Relaxed surfaces of SnPbCo2Ta2W2 (Cmcm)

Miller indices refer to the conventional cell with roughly a = 4.5 Å, b = 30.3 Å, c = 4.5 Å. A slab's termination, or an adsorbate's site, needn't be the most stable one. Unless it was free, the lattice is the bulk crystal's, which may come from another functional.

A (010) slab (8 Co, 4 Pb, 4 Sn, 8 Ta and 8 W atoms, net moment 0.3 μB), relaxed in r2SCAN:
32
Lattice="4.4564 0 0 0 4.4566 0 0 0 42.1141" pbc="T T F"
Pb 2.228 3.342 7.488
Sn 0 1.114 8.067
Co 2.228 1.114 9.666
Co 0 3.342 9.67
Ta 0 1.114 11.048
Ta 2.228 3.342 11.002
W 2.228 1.114 12.725
W 0 3.342 12.725
W 0 1.114 14.263
W 2.228 3.342 14.263
Ta 0 3.342 15.942
Ta 2.228 1.114 15.979
Co 0 1.114 17.318
Co 2.228 3.342 17.319
Sn 0 3.342 18.924
Pb 2.228 1.114 19.519
Pb 0 3.342 22.595
Sn 2.228 1.114 23.19
Co 0 1.114 24.795
Co 2.228 3.342 24.796
Ta 0 3.342 26.135
Ta 2.228 1.114 26.172
W 0 1.114 27.851
W 2.228 3.342 27.851
W 2.228 1.114 29.389
W 0 3.342 29.389
Ta 0 1.114 31.112
Ta 2.228 3.342 31.066
Co 2.228 1.114 32.444
Co 0 3.342 32.448
Sn 2.228 3.342 34.047
Pb 0 1.114 34.626
